Relaxed structures: Pnma Ca2Sn(101) on Pna21 MgGeN2(120)

1 cell of Ca2Sn(101) on 1 of MgGeN2(120), with [010] along [001]; the film is strained by +3.4% and +2.4% in the plane and −1.9% along its normal. The learned potential PET-MAD placed the film on the substrate, for up to three pairs of terminations. DFT then relaxed up to 6 Å on each side of the interface, with the rest of the substrate held and the rest of the film rigid, and the same atoms of each slab alone.

The interface (32 Ca, 28 Ge, 28 Mg, 56 N and 16 Sn atoms), relaxed in r2SCAN+rVV10:
160
Lattice="5.1618 0 0 0 12.8084 0 0 0 56" pbc="T T F"
N 3.223 1.055 7.11
N 3.092 10.445 7.242
N 3.241 4.369 7.378
Mg 5.071 7.437 7.39
Mg 5.068 10.626 7.402
N 3.063 7.394 7.468
Ge 4.86 1.055 7.59
Ge 4.957 4.236 7.651
N 0.503 2.646 8.095
Mg 2.528 2.618 8.138
N 0.685 5.694 8.146
Mg 2.565 12.187 8.063
Ge 2.56 5.854 8.242
Ge 2.58 9.039 8.21
N 0.513 12.406 8.29
N 0.696 8.996 8.39
N 3.267 9.093 9.977
N 3.054 5.723 10.056
Ge 5.103 9.121 10.086
Ge 5.112 12.299 10.115
N 3.267 12.445 10.125
Mg 5.151 2.635 10.21
N 3.054 2.651 10.244
Mg 5.153 5.912 10.179
N 0.497 10.719 10.897
N 0.694 0.916 11.023
Mg 2.577 7.513 11.038
Mg 2.591 10.707 11.035
Ge 2.553 1.043 11.075
Ge 2.544 4.25 11.07
N 0.496 7.658 11.115
N 0.685 4.263 11.214
N 3.262 4.405 12.768
N 3.069 1.012 12.877
Mg 0 1.152 12.949
Ge 5.122 4.404 12.911
Ge 5.122 7.6 12.902
Mg 0 10.746 12.928
N 3.262 7.728 12.968
N 3.069 10.743 13.085
N 0.488 6.005 13.724
N 0.681 9.021 13.841
Mg 2.58 2.789 13.861
N 0.488 2.928 13.932
Mg 2.58 6.003 13.881
Ge 2.541 9.149 13.908
Ge 2.541 12.345 13.898
N 0.681 12.344 14.042
N 3.262 12.506 15.594
Ge 5.122 2.893 15.728
N 3.069 9.113 15.703
Ge 5.122 12.505 15.738
N 3.262 3.02 15.794
Mg 0 6.039 15.755
Mg 0 9.253 15.775
N 3.069 6.036 15.911
N 0.488 1.298 16.55
Mg 2.58 1.296 16.707
N 0.681 4.314 16.667
Ge 2.541 4.441 16.734
Ge 2.541 7.638 16.724
Mg 2.58 10.89 16.687
N 0.488 11.029 16.758
N 0.681 7.637 16.868
N 3.262 7.799 18.42
N 3.069 4.406 18.53
Mg 0 1.331 18.581
Mg 0 4.546 18.601
Ge 5.122 7.798 18.564
Ge 5.122 10.994 18.554
N 3.262 11.121 18.621
N 3.069 1.329 18.738
N 0.488 9.399 19.377
Mg 2.58 6.182 19.513
Mg 2.58 9.397 19.534
N 0.681 12.415 19.494
Ge 2.541 2.93 19.55
N 0.488 6.322 19.585
Ge 2.541 12.543 19.56
N 0.681 2.929 19.694
N 3.268 3.107 21.242
Ge 5.126 3.078 21.393
Ge 5.121 6.292 21.368
Mg 5.155 9.425 21.395
N 3.064 12.499 21.356
Mg 5.156 12.654 21.435
N 3.262 6.402 21.475
N 3.067 9.421 21.571
N 0.511 4.699 22.166
Mg 2.565 1.483 22.307
N 0.674 7.702 22.322
N 0.479 1.62 22.43
Mg 2.603 4.675 22.417
Ge 2.532 7.834 22.402
Ge 2.531 11.024 22.376
N 0.677 11.018 22.488
Mg 0.05 4.835 24.13
N 3.255 11.19 24.082
N 3.245 1.753 24.206
N 3.038 7.821 24.207
Mg 5.14 7.98 24.247
Ge 5.129 11.141 24.189
Ge 5.106 1.608 24.251
N 3.119 4.745 24.586
N 0.481 12.768 25.006
Mg 2.574 0.044 25.106
N 0.628 3.109 25.104
Mg 2.572 9.597 25.23
Ge 2.471 3.071 25.284
Ge 2.466 6.401 25.335
N 0.442 9.765 25.353
N 0.605 6.371 25.489
Ca 4.723 4.627 26.823
Ca 0.278 11.626 27.078
Ca 0.322 8.084 27.155
Sn 3.064 1.808 27.613
Sn 2.898 9.688 28.313
Ca 0.463 2.251 29.142
Ca 2.93 12.436 29.693
Sn 0.363 5.353 29.959
Ca 2.934 7.145 30.125
Ca 0.351 9.784 30.714
Ca 2.981 3.627 30.978
Sn 0.349 0.168 31.433
Sn 2.935 9.087 32.867
Ca 0.359 6.273 33.005
Ca 2.937 12.453 33.253
Ca 0.358 2.456 33.608
Sn 2.938 4.299 34.172
Ca 0.355 9.919 34.49
Ca 2.938 7.217 35.5
Sn 0.358 0.026 35.823
Ca 2.938 1.867 36.383
Ca 0.356 4.681 36.739
Ca 2.94 10.854 36.991
Sn 0.358 8.047 37.123
Sn 2.935 3.865 38.836
Ca 0.359 1.052 38.974
Ca 2.937 7.232 39.222
Ca 0.358 10.043 39.577
Sn 2.938 11.886 40.141
Ca 0.355 4.697 40.459
Ca 2.938 1.995 41.469
Sn 0.358 7.613 41.792
Ca 2.938 9.454 42.352
Ca 0.356 12.268 42.708
Ca 2.94 5.633 42.96
Sn 0.358 2.826 43.092
Sn 2.935 11.476 44.702
Ca 0.36 8.731 44.954
Ca 2.936 1.948 45.184
Ca 0.355 4.732 45.623
Sn 2.935 6.609 46.279
Ca 0.355 12.314 46.301
Ca 2.935 9.651 47.355
Sn 0.351 2.318 47.797
Ca 2.932 3.991 48.349
Ca 0.345 7.322 48.415
Ca 2.936 0.012 48.839
Sn 0.354 10.465 48.763

The strained slab of Pnma Ca2Sn(101) alone (32 Ca and 16 Sn atoms), relaxed in r2SCAN+rVV10:
48
Lattice="5.1618 0 0 0 12.8084 0 0 0 35.84" pbc="T T F"
Ca 0.33 11.955 7.037
Sn 2.907 1.501 7.119
Ca 2.905 4.642 7.5
Ca 0.323 7.969 7.539
Sn 2.903 9.638 8.088
Ca 0.326 2.303 8.538
Sn 0.324 5.358 9.591
Ca 2.908 12.45 9.581
Ca 2.906 7.216 10.264
Ca 0.326 9.99 10.718
Ca 2.908 3.22 10.939
Sn 0.326 0.443 11.203
Sn 2.905 9.116 12.807
Ca 0.329 6.303 12.945
Ca 2.907 12.483 13.192
Ca 0.328 2.485 13.548
Sn 2.908 4.328 14.112
Ca 0.325 9.948 14.43
Ca 2.908 7.246 15.439
Sn 0.328 0.055 15.763
Ca 2.908 1.897 16.323
Ca 0.326 4.71 16.679
Ca 2.91 10.884 16.931
Sn 0.328 8.077 17.063
Sn 2.905 3.895 18.776
Ca 0.329 1.081 18.914
Ca 2.907 7.261 19.161
Ca 0.328 10.072 19.517
Sn 2.908 11.915 20.081
Ca 0.325 4.727 20.399
Ca 2.908 2.025 21.408
Sn 0.328 7.642 21.732
Ca 2.908 9.483 22.292
Ca 0.326 12.297 22.648
Ca 2.91 5.662 22.9
Sn 0.328 2.855 23.032
Sn 2.905 11.506 24.641
Ca 0.33 8.76 24.894
Ca 2.906 1.977 25.124
Ca 0.325 4.761 25.563
Sn 2.905 6.638 26.219
Ca 0.325 12.343 26.241
Ca 2.905 9.681 27.295
Sn 0.321 2.347 27.736
Ca 2.902 4.02 28.289
Ca 0.315 7.351 28.354
Sn 0.325 10.494 28.703
Ca 2.906 0.041 28.779
